Relaxed structures: R-3m PdCoO2(0001) on Pca21 HfO2(210)

8 cells of PdCoO2(0001) on 1 of HfO2(210), with [10-10] along [001]; the film is strained by +3.2% and +0.4% in the plane and −0.5% along its normal. The learned potential PET-MAD placed the film on the substrate, for up to three pairs of terminations. DFT then relaxed up to 6 Å on each side of the interface, with the rest of the substrate held and the rest of the film rigid, and the same atoms of each slab alone.

The interface (16 Co, 32 Hf, 96 O and 16 Pd atoms), relaxed in r2SCAN+rVV10:
160
Lattice="5.0371 0 0 0 11.3077 0 0 0 43.2" pbc="T T F"
O 1.145 0.818 7.002
O 0.89 6.325 7.003
Hf 0.137 10.591 7.673
Hf 2.059 5.002 7.829
O 1.354 8.991 7.786
O 3.919 8.879 7.943
O 0.923 3.382 7.97
O 3.427 3.358 8.049
O 3.421 0.025 8.36
Hf 2.258 1.742 8.392
Hf 0.121 7.396 8.512
O 3.447 6.15 8.717
Hf 2.619 9.496 9.379
O 0.978 5.498 9.522
O 0.901 10.839 9.481
Hf 4.829 3.634 9.665
O 1.148 2.039 10.092
O 1.318 8.009 10.216
O 3.681 1.97 10.291
O 3.848 7.971 10.403
O 3.191 4.414 10.71
Hf 2.591 6.344 10.74
O 3.268 10.613 11.015
Hf 4.982 0.486 11.063
O 0.644 3.852 11.729
Hf 2.443 2.752 11.798
Hf 0.015 8.207 12.083
O 0.719 10.094 12.091
O 1.261 6.49 12.398
O 3.779 6.416 12.539
O 1.261 1.196 12.586
O 3.779 1.123 12.727
O 3.213 8.821 13.006
Hf 2.522 10.729 13.031
O 3.213 3.809 13.34
Hf 0.003 4.918 13.334
Hf 2.522 7.142 14.107
O 0.694 8.252 14.101
Hf 0.003 1.331 14.41
O 0.694 3.239 14.435
O 1.261 10.938 14.714
O 1.261 5.644 14.902
O 3.779 10.864 14.855
O 3.779 5.571 15.043
O 3.213 1.961 15.322
Hf 2.522 3.869 15.347
Hf 0.003 9.366 15.65
O 3.213 8.257 15.656
Hf 2.522 0.283 16.423
O 0.694 1.392 16.417
Hf 0.003 5.779 16.726
O 0.694 7.687 16.751
O 1.261 4.078 17.03
O 3.779 4.004 17.171
O 1.261 10.092 17.218
O 3.779 10.018 17.359
O 3.213 6.409 17.639
Hf 2.522 8.317 17.663
O 3.213 1.397 17.973
Hf 0.003 2.506 17.966
Hf 2.522 4.73 18.739
O 0.694 5.839 18.733
Hf 0.003 10.227 19.042
O 0.694 0.827 19.067
O 1.261 8.525 19.346
O 1.261 3.232 19.534
O 3.779 8.452 19.487
O 3.778 3.146 19.683
O 3.193 10.847 19.933
Hf 2.526 1.434 19.978
O 3.192 5.828 20.318
Hf 5.016 6.928 20.286
Hf 2.484 9.165 21.039
O 0.664 10.276 21.086
Hf 0.051 3.344 21.325
O 0.705 5.279 21.401
O 1.291 1.621 21.651
O 3.831 1.579 21.822
O 1.219 7.683 21.846
O 3.73 7.592 22.002
O 3.437 4.068 22.362
Hf 2.468 5.908 22.399
O 3.187 10.293 22.57
Hf 0.003 0.095 22.68
O 1.001 3.522 23.236
Hf 2.595 2.223 23.383
Hf 4.905 7.818 23.655
O 0.659 9.694 23.807
O 3.665 6.083 24.143
O 1.166 6.338 24.127
O 1.273 0.876 24.175
O 3.794 0.615 24.391
Hf 4.984 4.608 24.498
Hf 2.465 10.386 24.538
O 3.303 8.586 24.618
O 3.531 3.25 24.767
Pd 1.186 1.338 26.442
Pd 1.052 6.927 26.42
Pd 3.747 0.301 26.539
Pd 3.527 5.81 26.532
Pd 0.812 9.765 26.518
Pd 1.147 4.122 26.577
Pd 3.428 8.547 26.604
Pd 3.604 3.01 26.698
O 3.61 0.073 28.539
O 1.098 1.486 28.514
O 1.056 7.127 28.515
O 3.602 2.907 28.642
O 3.586 5.712 28.573
O 3.572 8.554 28.573
O 1.077 9.963 28.573
O 1.063 4.317 28.674
Co 1.933 0.068 29.488
Co 4.457 1.476 29.508
Co 1.922 2.896 29.545
Co 1.913 5.729 29.529
Co 4.436 7.138 29.496
Co 1.912 8.552 29.503
Co 4.448 9.963 29.505
Co 4.449 4.317 29.561
O 0.273 0.064 30.44
O 2.776 7.15 30.448
O 0.247 8.547 30.444
O 2.771 9.965 30.445
O 2.792 1.465 30.451
O 0.255 2.879 30.47
O 2.762 4.319 30.476
O 0.252 5.75 30.463
Pd 0.252 0.07 32.451
Pd 2.77 1.483 32.451
Pd 0.252 2.897 32.451
Pd 2.77 4.31 32.451
Pd 0.252 5.723 32.451
Pd 2.77 7.137 32.451
Pd 0.252 8.55 32.451
Pd 2.77 9.964 32.451
O 0.247 0.071 34.417
O 2.766 1.484 34.417
O 0.247 2.898 34.417
O 2.766 4.311 34.417
O 0.247 5.725 34.417
O 2.766 7.138 34.417
O 0.247 8.552 34.417
O 2.766 9.965 34.417
Co 3.617 0.073 35.38
Co 1.099 1.486 35.38
Co 3.617 2.9 35.38
Co 1.099 4.313 35.38
Co 3.617 5.726 35.38
Co 1.099 7.14 35.38
Co 3.617 8.553 35.38
Co 1.099 9.967 35.38
O 1.945 0.074 36.227
O 4.463 1.487 36.227
O 1.945 2.901 36.227
O 4.463 4.314 36.227
O 1.945 5.728 36.227
O 4.463 7.141 36.227
O 1.945 8.555 36.227
O 4.463 9.968 36.227

The strained slab of R-3m PdCoO2(0001) alone (16 Co, 32 O and 16 Pd atoms), relaxed in r2SCAN+rVV10:
64
Lattice="5.0371 0 0 0 11.3077 0 0 0 23.04" pbc="T T F"
Pd 3.6 0.036 6.681
Pd 1.082 1.449 6.681
Pd 3.601 2.863 6.681
Pd 1.083 4.276 6.681
Pd 3.601 5.689 6.68
Pd 1.082 7.103 6.681
Pd 3.6 8.516 6.681
Pd 1.082 9.93 6.681
O 3.578 0.03 8.712
O 1.059 1.443 8.712
O 3.578 2.857 8.712
O 1.059 4.271 8.712
O 3.578 5.684 8.711
O 1.059 7.097 8.712
O 3.578 8.511 8.712
O 1.059 9.924 8.712
Co 1.909 0.03 9.649
Co 4.428 1.443 9.649
Co 1.909 2.857 9.649
Co 4.428 4.27 9.649
Co 1.909 5.684 9.649
Co 4.428 7.097 9.649
Co 1.909 8.511 9.649
Co 4.428 9.924 9.649
O 0.242 0.03 10.59
O 2.76 1.443 10.59
O 0.241 2.857 10.59
O 2.76 4.27 10.59
O 0.242 5.684 10.59
O 2.76 7.097 10.59
O 0.242 8.51 10.59
O 2.76 9.924 10.59
Pd 0.238 0.029 12.587
Pd 2.757 1.443 12.587
Pd 0.238 2.856 12.587
Pd 2.757 4.27 12.587
Pd 0.238 5.683 12.587
Pd 2.757 7.097 12.587
Pd 0.238 8.51 12.587
Pd 2.757 9.924 12.587
O 0.234 0.03 14.553
O 2.752 1.444 14.553
O 0.234 2.857 14.553
O 2.752 4.271 14.553
O 0.234 5.684 14.553
O 2.752 7.098 14.553
O 0.234 8.511 14.553
O 2.752 9.925 14.553
Co 3.604 0.032 15.516
Co 1.086 1.446 15.516
Co 3.604 2.859 15.516
Co 1.086 4.273 15.516
Co 3.604 5.686 15.516
Co 1.086 7.1 15.516
Co 3.604 8.513 15.516
Co 1.086 9.927 15.516
O 1.931 0.033 16.362
O 4.45 1.447 16.362
O 1.931 2.86 16.362
O 4.45 4.274 16.362
O 1.931 5.687 16.362
O 4.45 7.101 16.362
O 1.931 8.514 16.362
O 4.45 9.928 16.362

The interface (16 Co, 32 Hf, 96 O and 16 Pd atoms), relaxed in r2SCAN+rVV10:
160
Lattice="5.0371 0 0 0 11.3077 0 0 0 43.2" pbc="T T F"
O 1.145 0.818 6.827
O 0.89 6.325 6.828
Hf 0.137 10.591 7.498
O 1.354 8.991 7.611
Hf 2.059 5.002 7.654
O 0.923 3.382 7.795
O 3.919 8.879 7.768
O 3.427 3.358 7.874
O 3.421 0.025 8.185
Hf 2.258 1.742 8.217
Hf 0.121 7.396 8.337
O 3.447 6.15 8.542
Hf 2.619 9.496 9.204
O 0.978 5.498 9.347
O 0.901 10.839 9.306
Hf 4.829 3.634 9.49
O 1.148 2.039 9.918
O 1.318 8.009 10.041
O 3.681 1.97 10.116
O 3.848 7.971 10.228
O 3.191 4.414 10.535
Hf 2.591 6.344 10.565
O 3.268 10.613 10.84
Hf 4.982 0.486 10.888
Hf 2.443 2.752 11.623
O 0.644 3.852 11.555
Hf 0.015 8.207 11.908
O 0.719 10.094 11.916
O 1.261 6.49 12.223
O 1.261 1.196 12.411
O 3.779 6.416 12.364
O 3.779 1.123 12.552
O 3.213 8.821 12.831
Hf 2.522 10.729 12.856
O 3.213 3.809 13.165
Hf 0.003 4.918 13.159
Hf 2.522 7.142 13.932
O 0.694 8.252 13.926
Hf 0.003 1.331 14.235
O 0.694 3.239 14.26
O 1.261 10.938 14.539
O 1.261 5.644 14.727
O 3.779 10.864 14.68
O 3.779 5.571 14.868
O 3.213 1.961 15.148
Hf 2.522 3.869 15.172
O 3.213 8.257 15.482
Hf 0.003 9.366 15.475
Hf 2.522 0.283 16.248
O 0.694 1.392 16.242
Hf 0.003 5.779 16.551
O 0.694 7.687 16.576
O 1.261 4.078 16.855
O 3.779 4.004 16.997
O 1.261 10.092 17.043
O 3.779 10.018 17.184
O 3.213 6.409 17.464
Hf 2.522 8.317 17.488
O 3.213 1.397 17.798
Hf 0.003 2.506 17.791
Hf 2.522 4.73 18.565
O 0.694 5.839 18.558
O 0.694 0.827 18.892
Hf 0.003 10.227 18.867
O 1.261 8.525 19.171
O 3.779 8.452 19.312
O 1.261 3.232 19.359
O 3.789 3.155 19.506
Hf 2.519 1.46 19.826
O 3.21 10.856 19.779
O 3.175 5.842 20.127
Hf 5.011 6.925 20.103
Hf 2.496 9.167 20.863
O 0.719 10.303 20.895
Hf 5.032 3.358 21.197
O 0.646 5.258 21.235
O 1.269 1.709 21.498
O 3.8 1.565 21.634
O 1.227 7.665 21.638
O 3.735 7.599 21.812
O 3.183 3.979 22.055
Hf 2.449 5.899 22.2
O 3.315 10.186 22.422
Hf 0.03 0.117 22.485
Hf 2.566 2.279 23.253
O 0.731 3.469 23.293
Hf 4.935 7.79 23.439
O 0.818 9.627 23.598
O 3.771 6.011 23.817
O 1.34 0.765 23.905
O 1.177 6.231 23.879
O 3.791 0.698 24.099
Hf 2.549 10.383 24.354
O 3.309 3.501 24.62
O 3.496 8.642 24.562
Hf 4.94 4.637 24.661
O 2.581 10.45 26.549
O 0.074 0.552 26.62
O 2.582 1.981 26.646
O 0.102 3.448 26.574
O 0.066 6.135 26.559
O 0.095 9.021 26.623
O 2.604 4.797 26.667
O 2.589 7.62 26.662
Co 1.724 0.575 27.502
Co 4.257 1.957 27.493
Co 1.769 3.386 27.538
Co 1.75 6.201 27.513
Co 4.257 7.625 27.505
Co 1.74 9.015 27.519
Co 4.288 10.446 27.505
Co 4.254 4.796 27.583
O 3.417 0.555 28.45
O 0.882 1.973 28.46
O 3.421 3.365 28.488
O 0.899 4.799 28.491
O 3.408 6.218 28.483
O 0.881 7.613 28.463
O 3.426 9.035 28.462
O 0.896 10.446 28.463
Pd 3.423 0.556 30.436
Pd 0.896 1.961 30.442
Pd 0.895 7.62 30.444
Pd 3.425 9.03 30.442
Pd 0.895 10.446 30.443
Pd 3.416 3.37 30.455
Pd 0.904 4.795 30.457
Pd 3.41 6.211 30.453
O 3.421 0.551 32.444
O 0.902 1.964 32.444
O 3.421 3.378 32.444
O 0.902 4.791 32.444
O 3.421 6.205 32.444
O 0.902 7.618 32.444
O 3.421 9.032 32.444
O 0.902 10.445 32.444
Co 0.051 0.551 33.379
Co 2.569 1.964 33.379
Co 0.051 3.378 33.379
Co 2.569 4.791 33.379
Co 0.051 6.205 33.379
Co 2.569 7.618 33.379
Co 0.051 9.032 33.379
Co 2.569 10.445 33.379
O 1.719 0.551 34.3
O 4.238 1.965 34.3
O 1.719 3.378 34.3
O 4.238 4.792 34.3
O 1.719 6.205 34.3
O 4.238 7.619 34.3
O 1.719 9.032 34.3
O 4.238 10.446 34.3
Pd 1.738 0.561 36.35
Pd 4.257 1.975 36.35
Pd 1.738 3.388 36.35
Pd 4.257 4.802 36.35
Pd 1.738 6.215 36.35
Pd 4.257 7.629 36.35
Pd 1.738 9.042 36.35
Pd 4.257 10.456 36.35

The strained slab of R-3m PdCoO2(0001) alone (16 Co, 32 O and 16 Pd atoms), relaxed in r2SCAN+rVV10:
64
Lattice="5.0371 0 0 0 11.3077 0 0 0 23.04" pbc="T T F"
O 0.052 0.544 6.661
O 2.571 1.957 6.661
O 0.052 3.371 6.661
O 2.571 4.785 6.661
O 0.052 6.198 6.66
O 2.571 7.611 6.661
O 0.052 9.025 6.661
O 2.571 10.439 6.661
Co 1.725 0.544 7.524
Co 4.244 1.957 7.524
Co 1.726 3.371 7.523
Co 4.244 4.784 7.524
Co 1.725 6.198 7.524
Co 4.244 7.611 7.524
Co 1.726 9.025 7.523
Co 4.244 10.438 7.524
O 3.392 0.544 8.485
O 0.874 1.958 8.485
O 3.393 3.371 8.485
O 0.874 4.784 8.485
O 3.392 6.198 8.485
O 0.874 7.612 8.485
O 3.393 9.025 8.485
O 0.874 10.438 8.485
Pd 3.4 0.544 10.46
Pd 0.881 1.957 10.46
Pd 3.4 3.371 10.46
Pd 0.881 4.784 10.46
Pd 3.4 6.198 10.46
Pd 0.881 7.611 10.46
Pd 3.4 9.024 10.46
Pd 0.881 10.438 10.46
O 3.403 0.543 12.457
O 0.885 1.957 12.457
O 3.403 3.37 12.457
O 0.885 4.784 12.457
O 3.403 6.197 12.457
O 0.885 7.61 12.457
O 3.403 9.024 12.457
O 0.885 10.437 12.457
Co 0.033 0.543 13.393
Co 2.551 1.957 13.393
Co 0.033 3.37 13.393
Co 2.551 4.784 13.393
Co 0.033 6.197 13.393
Co 2.551 7.61 13.393
Co 0.033 9.024 13.393
Co 2.551 10.437 13.393
O 1.702 0.544 14.313
O 4.22 1.957 14.313
O 1.702 3.371 14.313
O 4.22 4.784 14.313
O 1.702 6.197 14.313
O 4.22 7.611 14.313
O 1.702 9.024 14.313
O 4.22 10.438 14.313
Pd 1.721 0.554 16.364
Pd 4.239 1.967 16.364
Pd 1.721 3.381 16.364
Pd 4.239 4.794 16.364
Pd 1.721 6.208 16.364
Pd 4.239 7.621 16.364
Pd 1.721 9.034 16.364
Pd 4.239 10.448 16.364
